Relaxed structures: P-6c2 BaTiSi3O9(0001) on P63/mmc MoSe2(0001)

2 cells of BaTiSi3O9(0001) on 8 of MoSe2(0001), with [1-210] along [11-20]; the film is strained by −0.2% and −0.2% in the plane and +0.2% along its normal. The learned potential PET-MAD placed the film on the substrate, for up to three pairs of terminations. DFT then relaxed up to 6 Å on each side of the interface, with the rest of the substrate held and the rest of the film rigid, and the same atoms of each slab alone.

The interface (8 Ba, 32 Mo, 72 O, 64 Se, 24 Si and 8 Ti atoms), relaxed in r2SCAN+rVV10:
208
Lattice="6.6199 0 0 0 11.466 0 0 0 60.48" pbc="T T F"
Se 1.66 0.955 7.767
Se 4.97 0.955 7.767
Se 0.005 3.822 7.767
Se 3.315 3.822 7.767
Se 1.66 6.688 7.767
Se 4.97 6.688 7.767
Se 0.005 9.555 7.767
Se 3.315 9.555 7.767
Mo 0.003 1.91 9.422
Mo 3.313 1.91 9.422
Mo 1.658 4.777 9.422
Mo 4.968 4.777 9.422
Mo 0.003 7.643 9.422
Mo 3.313 7.643 9.422
Mo 1.658 10.51 9.422
Mo 4.968 10.51 9.422
Se 1.657 0.954 11.071
Se 4.967 0.954 11.071
Se 0.002 3.82 11.071
Se 3.312 3.82 11.071
Se 1.657 6.687 11.071
Se 4.967 6.687 11.071
Se 0.002 9.553 11.071
Se 3.312 9.553 11.071
Se 0 1.911 14.356
Se 3.31 1.911 14.356
Se 1.655 4.777 14.356
Se 4.965 4.777 14.356
Se 0 7.644 14.356
Se 3.31 7.644 14.356
Se 1.655 10.51 14.356
Se 4.965 10.51 14.356
Mo 1.655 0.956 16.015
Mo 4.965 0.956 16.015
Mo 0 3.822 16.015
Mo 3.31 3.822 16.015
Mo 1.655 6.688 16.015
Mo 4.965 6.688 16.015
Mo 0 9.555 16.015
Mo 3.31 9.555 16.015
Se 0 1.911 17.674
Se 3.31 1.911 17.674
Se 1.655 4.777 17.674
Se 4.965 4.777 17.674
Se 0 7.644 17.674
Se 3.31 7.644 17.674
Se 1.655 10.51 17.674
Se 4.965 10.51 17.674
Se 1.655 0.956 20.919
Se 4.965 0.956 20.919
Se 0 3.822 20.919
Se 3.31 3.822 20.919
Se 1.655 6.688 20.919
Se 4.965 6.688 20.919
Se 0 9.555 20.919
Se 3.31 9.555 20.919
Mo 0 1.911 22.578
Mo 3.31 1.911 22.578
Mo 1.655 4.777 22.578
Mo 4.965 4.777 22.578
Mo 0 7.644 22.578
Mo 3.31 7.644 22.578
Mo 1.655 10.51 22.578
Mo 4.965 10.51 22.578
Se 1.655 0.956 24.237
Se 4.965 0.956 24.237
Se 0 3.822 24.237
Se 3.31 3.822 24.237
Se 1.655 6.688 24.237
Se 4.965 6.688 24.237
Se 0 9.555 24.237
Se 3.31 9.555 24.237
Se 3.251 0.01 27.528
Se 6.56 0.013 27.526
Se 4.911 2.857 27.547
Se 3.253 5.72 27.52
Se 6.565 5.725 27.524
Se 1.595 8.599 27.507
Se 4.908 8.604 27.512
Se 1.6 2.858 27.551
Mo 3.253 1.907 29.205
Mo 6.568 1.904 29.206
Mo 1.602 4.778 29.187
Mo 4.907 4.781 29.184
Mo 3.252 7.639 29.161
Mo 6.561 7.646 29.168
Mo 1.589 10.508 29.169
Mo 4.909 10.513 29.175
Se 4.912 2.873 30.84
Se 3.251 5.744 30.843
Se 6.566 5.746 30.823
Se 1.603 8.591 30.804
Se 4.897 8.601 30.812
Se 3.243 11.44 30.822
Se 1.603 2.877 30.873
Se 6.561 11.449 30.853
O 3.869 1.34 33.54
O 5.105 6.813 33.507
O 0.002 8.83 33.451
O 3.111 8.244 33.733
O 6.485 2.266 33.945
O 0.492 4.872 33.924
O 1.9 10.478 33.864
O 4.626 4.114 34.008
Si 4.897 8.534 33.979
O 4.568 10.327 34.045
Si 1.567 8.825 34.068
Si 3.288 11.327 34.224
Si 4.817 2.481 34.269
Si 0.932 3.397 34.341
Si 5.569 5.492 34.287
O 2.125 3.187 35.308
O 1.26 8.062 35.521
O 5.175 8.488 35.6
O 2.725 0.416 35.654
O 4.801 2.11 35.823
O 5.638 5.838 35.852
Ba 6.523 11.259 36.263
Ba 3.05 5.959 36.617
Ti 6.362 7.592 36.707
Ti 3.132 1.859 36.835
O 1.461 1.838 37.781
O 3.732 3.373 37.843
O 0.673 6.301 37.836
O 0.448 9.063 37.821
O 3.994 0.604 37.879
O 4.798 7.502 37.884
O 5.922 2.344 39.157
Si 0.935 2.556 39.157
Si 4.677 3.408 39.156
O 1.242 4.165 39.153
O 5.32 4.924 39.154
Si 0.242 5.472 39.157
O 2.612 8.077 39.157
Si 4.245 8.289 39.157
Si 1.367 9.142 39.156
O 4.552 9.898 39.153
O 2.01 10.657 39.154
Si 3.552 11.205 39.157
O 3.91 0.545 40.502
O 1.455 1.843 40.5
O 3.8 3.315 40.499
O 0.6 6.278 40.502
O 4.765 7.576 40.5
O 0.49 9.048 40.499
Ti 3.055 1.899 41.607
Ba 3.056 5.725 41.61
Ti 6.365 7.632 41.607
Ba 6.366 11.458 41.61
O 2.202 0.545 42.715
O 4.655 1.843 42.713
O 2.308 3.311 42.714
O 5.512 6.278 42.715
O 1.345 7.576 42.713
O 5.618 9.044 42.714
O 0.188 2.345 44.06
Si 5.175 2.554 44.059
Si 1.433 3.409 44.057
O 4.867 4.163 44.058
O 0.79 4.924 44.057
Si 5.867 5.47 44.059
O 3.498 8.078 44.06
Si 1.865 8.287 44.059
Si 4.743 9.142 44.057
O 1.557 9.896 44.058
O 4.101 10.657 44.057
Si 2.557 11.203 44.059
O 2.201 0.544 45.403
O 4.655 1.839 45.402
O 2.31 3.312 45.4
O 5.511 6.277 45.403
O 1.345 7.572 45.402
O 5.62 9.045 45.4
Ti 3.054 1.9 46.509
Ba 3.056 5.727 46.512
Ti 6.364 7.633 46.509
Ba 6.366 11.46 46.512
O 3.796 3.383 47.486
O 0.479 9.122 47.613
O 3.94 0.591 47.7
O 1.526 1.753 47.653
O 0.607 6.366 47.686
O 4.804 7.569 47.658
O 5.914 2.351 48.705
Si 4.655 3.378 48.843
O 1.264 4.141 48.773
O 2.589 8.105 48.843
Si 0.903 2.548 48.892
O 5.321 4.906 48.911
Si 0.249 5.404 48.916
Si 1.406 9.219 48.912
Si 4.204 8.298 48.954
O 4.558 9.887 48.998
O 2.055 10.712 49.037
Si 3.623 11.26 49.07
O 3.777 3.21 50.144
O 0.591 9.052 50.313
O 4.008 0.524 50.445
O 1.226 1.981 50.354
O 0.607 6.03 50.384
O 4.616 7.574 50.353
Ti 6.354 7.559 51.064
Ba 3.074 5.221 51.442
Ba 6.543 11.397 51.421
Ti 2.776 1.784 51.502
O 1.995 0.52 52.422
O 2.945 3.14 52.611
O 6.334 7.601 52.707

The strained slab of P-6c2 BaTiSi3O9(0001) alone (8 Ba, 72 O, 24 Si and 8 Ti atoms), relaxed in r2SCAN+rVV10:
112
Lattice="6.6199 0 0 0 11.466 0 0 0 33.6" pbc="T T F"
O 3.864 1.35 7.237
O 5.086 6.836 7.207
O 6.606 8.849 7.159
O 3.101 8.282 7.421
O 0.464 4.89 7.609
O 1.894 10.504 7.578
O 6.482 2.295 7.696
O 4.608 4.117 7.687
Si 4.892 8.541 7.704
Si 1.554 8.848 7.765
O 4.561 10.346 7.807
Si 3.279 11.347 7.947
Si 4.798 2.491 7.981
Si 5.54 5.511 7.975
Si 0.872 3.452 8.159
O 2.079 3.26 9.104
O 1.249 8.087 9.228
O 5.165 8.478 9.325
O 2.701 0.458 9.364
O 4.771 2.136 9.538
O 5.626 5.829 9.549
Ba 6.519 11.236 9.959
Ba 3.063 5.952 10.377
Ti 6.368 7.594 10.421
Ti 3.122 1.864 10.573
O 1.456 1.835 11.514
O 0.453 9.06 11.544
O 3.988 0.602 11.601
O 3.728 3.379 11.576
O 0.664 6.294 11.555
O 4.806 7.507 11.613
O 5.921 2.346 12.885
Si 0.934 2.558 12.885
Si 4.676 3.411 12.884
O 1.24 4.167 12.882
O 5.319 4.926 12.883
Si 0.241 5.474 12.885
O 2.611 8.079 12.885
Si 4.244 8.291 12.885
Si 1.366 9.144 12.884
O 4.551 9.9 12.882
O 2.009 10.659 12.883
Si 3.551 11.207 12.885
O 3.908 0.547 14.23
O 1.454 1.845 14.229
O 3.799 3.317 14.228
O 0.598 6.28 14.23
O 4.764 7.579 14.229
O 0.489 9.05 14.228
Ti 3.054 1.901 15.335
Ba 3.055 5.727 15.338
Ti 6.364 7.634 15.335
Ba 6.365 11.46 15.338
O 2.201 0.548 16.443
O 4.654 1.846 16.442
O 2.307 3.314 16.442
O 5.511 6.281 16.443
O 1.344 7.579 16.442
O 5.617 9.047 16.442
O 0.187 2.347 17.788
Si 5.173 2.556 17.787
Si 1.432 3.411 17.786
O 4.865 4.165 17.787
O 0.789 4.926 17.785
Si 5.865 5.472 17.787
O 3.497 8.08 17.788
Si 1.863 8.289 17.787
Si 4.742 9.144 17.786
O 1.556 9.898 17.787
O 4.099 10.659 17.785
Si 2.555 11.205 17.787
O 2.2 0.547 19.131
O 4.654 1.841 19.13
O 2.309 3.314 19.128
O 5.51 6.28 19.131
O 1.344 7.575 19.13
O 5.619 9.047 19.128
Ti 3.053 1.902 20.237
Ba 3.055 5.729 20.24
Ti 6.363 7.635 20.237
Ba 6.365 11.462 20.24
O 3.795 3.385 21.214
O 0.477 9.125 21.341
O 3.939 0.593 21.428
O 1.525 1.755 21.382
O 0.605 6.368 21.414
O 4.803 7.571 21.386
O 5.913 2.353 22.433
O 1.262 4.143 22.502
Si 0.902 2.55 22.62
Si 4.654 3.38 22.571
O 5.319 4.909 22.639
Si 0.247 5.407 22.644
O 2.588 8.108 22.572
Si 1.405 9.221 22.64
Si 4.203 8.3 22.682
O 4.557 9.889 22.726
O 2.054 10.714 22.765
Si 3.621 11.262 22.798
O 3.776 3.212 23.872
O 0.59 9.054 24.041
O 1.225 1.983 24.082
O 0.606 6.032 24.112
O 4.614 7.576 24.081
O 4.007 0.526 24.173
Ti 6.353 7.561 24.792
Ba 6.542 11.399 25.149
Ti 2.775 1.786 25.23
Ba 3.072 5.223 25.17
O 1.994 0.522 26.15
O 2.943 3.143 26.339
O 6.333 7.604 26.435

The interface (8 Ba, 32 Mo, 72 O, 64 Se, 24 Si and 8 Ti atoms), relaxed in r2SCAN+rVV10:
208
Lattice="6.6199 0 0 0 11.466 0 0 0 60.48" pbc="T T F"
Se 1.66 0.955 7.939
Se 4.97 0.955 7.939
Se 0.005 3.822 7.939
Se 3.315 3.822 7.939
Se 1.66 6.688 7.939
Se 4.97 6.688 7.939
Se 0.005 9.555 7.939
Se 3.315 9.555 7.939
Mo 0.003 1.91 9.594
Mo 3.313 1.91 9.594
Mo 1.658 4.777 9.594
Mo 4.968 4.777 9.594
Mo 0.003 7.643 9.594
Mo 3.313 7.643 9.594
Mo 1.658 10.51 9.594
Mo 4.968 10.51 9.594
Se 1.657 0.954 11.243
Se 4.967 0.954 11.243
Se 0.002 3.82 11.243
Se 3.312 3.82 11.243
Se 1.657 6.687 11.243
Se 4.967 6.687 11.243
Se 0.002 9.553 11.243
Se 3.312 9.553 11.243
Se 0 1.911 14.528
Se 3.31 1.911 14.528
Se 1.655 4.777 14.528
Se 4.965 4.777 14.528
Se 0 7.644 14.528
Se 3.31 7.644 14.528
Se 1.655 10.51 14.528
Se 4.965 10.51 14.528
Mo 1.655 0.956 16.187
Mo 4.965 0.956 16.187
Mo 0 3.822 16.187
Mo 3.31 3.822 16.187
Mo 1.655 6.688 16.187
Mo 4.965 6.688 16.187
Mo 0 9.555 16.187
Mo 3.31 9.555 16.187
Se 0 1.911 17.846
Se 3.31 1.911 17.846
Se 1.655 4.777 17.846
Se 4.965 4.777 17.846
Se 0 7.644 17.846
Se 3.31 7.644 17.846
Se 1.655 10.51 17.846
Se 4.965 10.51 17.846
Se 1.655 0.956 21.091
Se 4.965 0.956 21.091
Se 0 3.822 21.091
Se 3.31 3.822 21.091
Se 1.655 6.688 21.091
Se 4.965 6.688 21.091
Se 0 9.555 21.091
Se 3.31 9.555 21.091
Mo 0 1.911 22.75
Mo 3.31 1.911 22.75
Mo 1.655 4.777 22.75
Mo 4.965 4.777 22.75
Mo 0 7.644 22.75
Mo 3.31 7.644 22.75
Mo 1.655 10.51 22.75
Mo 4.965 10.51 22.75
Se 1.655 0.956 24.409
Se 4.965 0.956 24.409
Se 0 3.822 24.409
Se 3.31 3.822 24.409
Se 1.655 6.688 24.409
Se 4.965 6.688 24.409
Se 0 9.555 24.409
Se 3.31 9.555 24.409
Se 0.001 1.923 27.637
Se 3.287 1.918 27.632
Se 1.642 4.783 27.635
Se 4.953 10.503 27.643
Se 4.961 4.787 27.657
Se 3.303 7.652 27.658
Se 6.602 7.653 27.653
Se 1.648 10.509 27.663
Mo 1.643 0.962 29.305
Mo 4.953 0.965 29.269
Mo 0.005 3.825 29.309
Mo 3.289 3.825 29.294
Mo 1.639 6.686 29.298
Mo 4.955 6.699 29.316
Mo 3.305 9.561 29.323
Mo 6.605 9.562 29.314
Se 3.309 1.912 30.949
Se 4.951 4.766 30.95
Se 4.958 10.554 30.945
Se 6.594 1.907 30.95
Se 1.654 4.784 30.956
Se 3.282 7.636 30.966
Se 6.617 7.649 30.968
Se 1.644 10.52 30.974
O 1.503 3.049 33.392
O 4.707 9.015 33.397
O 0.539 5.656 33.624
Ba 4.86 6.178 34.169
Ba 1.483 0.883 34.497
Ti 1.222 4.342 34.558
Ti 4.775 9.625 34.949
O 5.632 11.251 35.476
O 6.218 4.064 35.568
O 2.509 5.493 35.59
O 3.063 9.773 35.672
O 5.586 8.221 35.821
O 2.123 2.83 35.916
Si 5.282 0.488 36.929
O 3.736 1.026 36.897
O 6.296 1.771 36.973
Si 5.954 3.387 37.001
Si 2.119 6.15 36.998
Si 3.082 2.55 37.141
O 0.55 6.654 37.094
O 3.023 7.522 37.133
Si 2.628 9.098 37.086
Si 6.481 8.119 37.166
O 1.01 9.269 37.157
O 4.359 3.547 37.288
O 5.618 11.042 38.215
O 0.011 4.093 38.275
O 2.435 5.289 38.322
O 3.216 9.851 38.369
O 2.285 2.488 38.536
O 5.563 8.253 38.464
Ba 1.496 0.186 39.477
Ti 1.496 4.012 39.475
Ba 4.806 5.919 39.477
Ti 4.806 9.745 39.475
O 0.749 2.6 40.581
O 3.096 4.068 40.581
O 0.643 5.366 40.583
O 4.059 8.333 40.581
O 6.406 9.801 40.581
O 3.953 11.099 40.583
Si 4.307 0.441 41.926
O 5.851 0.988 41.925
O 3.307 1.748 41.926
Si 6.493 2.502 41.925
Si 3.615 3.357 41.926
O 5.249 3.566 41.927
Si 0.997 6.174 41.926
O 2.541 6.721 41.925
O 6.617 7.481 41.926
Si 3.184 8.236 41.925
Si 0.305 9.091 41.926
O 1.939 9.299 41.927
O 0.75 2.599 43.268
O 3.095 4.072 43.269
O 0.642 5.367 43.271
O 4.06 8.332 43.268
O 6.405 9.805 43.269
O 3.952 11.1 43.271
Ba 1.496 0.184 44.379
Ti 1.495 4.011 44.377
Ba 4.806 5.918 44.379
Ti 4.805 9.745 44.377
O 2.241 2.598 45.483
O 6.515 4.067 45.483
O 2.35 5.359 45.487
O 5.551 8.331 45.483
O 3.205 9.8 45.483
O 5.66 11.092 45.487
Si 5.303 0.439 46.827
O 3.761 0.988 46.825
O 6.302 1.747 46.824
Si 3.118 2.503 46.827
Si 5.996 3.355 46.827
O 4.362 3.567 46.827
Si 1.993 6.172 46.827
O 0.451 6.721 46.825
O 2.992 7.48 46.824
Si 6.428 8.236 46.827
Si 2.686 9.088 46.827
O 1.052 9.3 46.827
O 2.166 2.54 48.128
O 2.437 5.305 48.103
O 3.246 9.877 48.089
O 6.512 4.078 48.2
O 5.519 8.309 48.168
O 5.727 11.086 48.16
Ti 1.563 4.051 49.14
Ti 4.808 9.782 49.286
Ba 1.498 11.382 49.358
Ba 4.932 6.147 49.728
O 4.063 0.088 50.168
O 3.207 3.777 50.181
O 1.144 5.451 50.346
O 3.603 8.911 50.393
O 6.312 9.285 50.474
O 0.519 2.651 50.607
Si 5.925 2.458 51.551
Si 3.972 0.406 51.738
Si 3.23 3.423 51.737
Si 1.709 6.029 51.767
O 2.994 7.026 51.898
Si 6.607 8.529 51.945
O 3.042 1.803 52.049
O 4.916 3.618 52.013
Si 3.333 8.841 52.012
O 5.519 1.025 52.11
O 0.329 6.872 52.143
O 1.53 9.101 52.282
O 2.296 4.555 52.484
O 5.039 8.527 52.54
O 3.521 10.547 52.502

The strained slab of P-6c2 BaTiSi3O9(0001) alone (8 Ba, 72 O, 24 Si and 8 Ti atoms), relaxed in r2SCAN+rVV10:
112
Lattice="6.6199 0 0 0 11.466 0 0 0 33.6" pbc="T T F"
O 4.773 9.75 7.167
O 1.34 2.827 7.27
O 0.468 5.47 7.488
Ba 1.477 0.718 8.379
Ti 1.201 4.17 8.392
Ba 4.93 6 8.364
Ti 4.787 9.817 8.81
O 6.25 3.984 9.518
O 2.451 5.396 9.467
O 3.048 9.832 9.528
O 5.671 11.342 9.495
O 5.616 8.308 9.569
O 2.194 2.705 9.727
Si 2.059 6.14 10.83
O 0.49 6.673 10.864
O 2.985 7.516 10.886
Si 2.624 9.106 10.924
Si 5.306 0.522 10.953
O 3.756 1.016 10.951
Si 3.076 2.536 11.024
Si 5.936 3.394 10.974
Si 6.446 8.16 10.963
O 1.005 9.281 11.015
O 6.306 1.8 11.069
O 4.327 3.572 11.173
O 6.569 4.172 12.22
O 2.375 5.342 12.198
O 3.219 9.829 12.226
O 5.659 11.041 12.197
O 5.523 8.271 12.265
O 2.219 2.538 12.384
Ba 1.483 0.196 13.368
Ti 1.483 4.022 13.365
Ba 4.793 5.929 13.368
Ti 4.793 9.755 13.365
O 0.736 2.609 14.472
O 3.083 4.077 14.472
O 0.63 5.375 14.473
O 4.046 8.342 14.472
O 6.393 9.81 14.472
O 3.94 11.108 14.473
Si 4.294 0.451 15.817
O 5.838 0.997 15.815
O 3.294 1.758 15.817
Si 6.48 2.512 15.816
Si 3.602 3.367 15.817
O 5.235 3.576 15.818
Si 0.984 6.184 15.817
O 2.528 6.73 15.815
O 6.604 7.491 15.817
Si 3.17 8.245 15.816
Si 0.292 9.1 15.817
O 1.925 9.309 15.818
O 0.737 2.609 17.158
O 3.082 4.082 17.16
O 0.629 5.376 17.162
O 4.047 8.342 17.158
O 6.392 9.815 17.16
O 3.939 11.11 17.162
Ba 1.483 0.194 18.27
Ti 1.482 4.021 18.267
Ba 4.793 5.927 18.27
Ti 4.792 9.754 18.267
O 2.228 2.608 19.373
O 6.502 4.077 19.373
O 2.337 5.369 19.377
O 5.538 8.341 19.373
O 3.192 9.81 19.373
O 5.646 11.102 19.377
Si 5.289 0.449 20.718
O 3.747 0.997 20.716
O 6.289 1.756 20.714
Si 3.104 2.512 20.717
Si 5.982 3.365 20.718
O 4.349 3.577 20.718
Si 1.979 6.182 20.718
O 0.437 6.73 20.716
O 2.979 7.489 20.714
Si 6.414 8.245 20.717
Si 2.672 9.098 20.718
O 1.039 9.31 20.718
O 2.152 2.55 22.019
O 2.424 5.315 21.994
O 3.233 9.887 21.98
O 6.498 4.088 22.09
O 5.505 8.319 22.059
O 5.714 11.096 22.05
Ti 1.55 4.06 23.03
Ti 4.795 9.792 23.176
Ba 1.485 11.392 23.248
Ba 4.919 6.156 23.619
O 4.05 0.098 24.058
O 3.194 3.787 24.072
O 1.131 5.461 24.236
O 3.59 8.921 24.283
O 6.299 9.295 24.364
O 0.505 2.661 24.498
Si 5.912 2.467 25.441
Si 3.958 0.415 25.629
Si 3.217 3.433 25.627
Si 1.696 6.039 25.658
O 2.981 7.036 25.789
Si 6.594 8.539 25.836
O 3.029 1.813 25.94
O 4.902 3.628 25.904
Si 3.32 8.85 25.903
O 5.506 1.034 26
O 0.316 6.881 26.033
O 1.517 9.11 26.173
O 2.283 4.564 26.375
O 5.026 8.537 26.431
O 3.508 10.557 26.393
